Relaxed crystal structures

Ga2Te5 (I4/m), relaxed in HSE06:
{"group": "I4/m", "cell": {"a": 8.126, "c": 6.933}, "sites": [["Ga", "4d", 0, 0.5, 0.25], ["Te", "2a", 0, 0, 0], ["Te", "8h", 0.1755, 0.3269, 0]]}

Ga2Te3 (Cc), relaxed in HSE06:
{"group": "Cc", "cell": {"a": 7.296, "b": 12.82, "c": 7.256, "beta": 108.59}, "sites": [["Ga", "4a", 0, 0.0862, 0], ["Ga", "4a", 0.03, 0.2492, 0.5037], ["Te", "4a", 0.1308, 0.4146, 0.3602], ["Te", "4a", 0.1415, 0.2599, 0.8908], ["Te", "4a", 0.1645, 0.0772, 0.3855]]}

Ga2TeS2 (I41md), relaxed in HSE06:
{"group": "I4_1md", "cell": {"a": 7.163, "c": 10.287}, "sites": [["Ga", "8b", 0, 0.2219, 0], ["Te", "4a", 0, 0, 0.5937], ["S", "8b", 0, 0.262, 0.222]]}

Ga2TeS2 (Cc), relaxed in HSE06:
{"group": "Cc", "cell": {"a": 11.864, "b": 7.044, "c": 7.087, "beta": 120.75}, "sites": [["Ga", "4a", 0, 0.0731, 0], ["Ga", "4a", 0.1624, 0.4158, 0.4819], ["S", "4a", 0.0436, 0.399, 0.1], ["Te", "4a", 0.2142, 0.1077, 0.6948], ["S", "4a", 0.3683, 0.437, 0.1199]]}
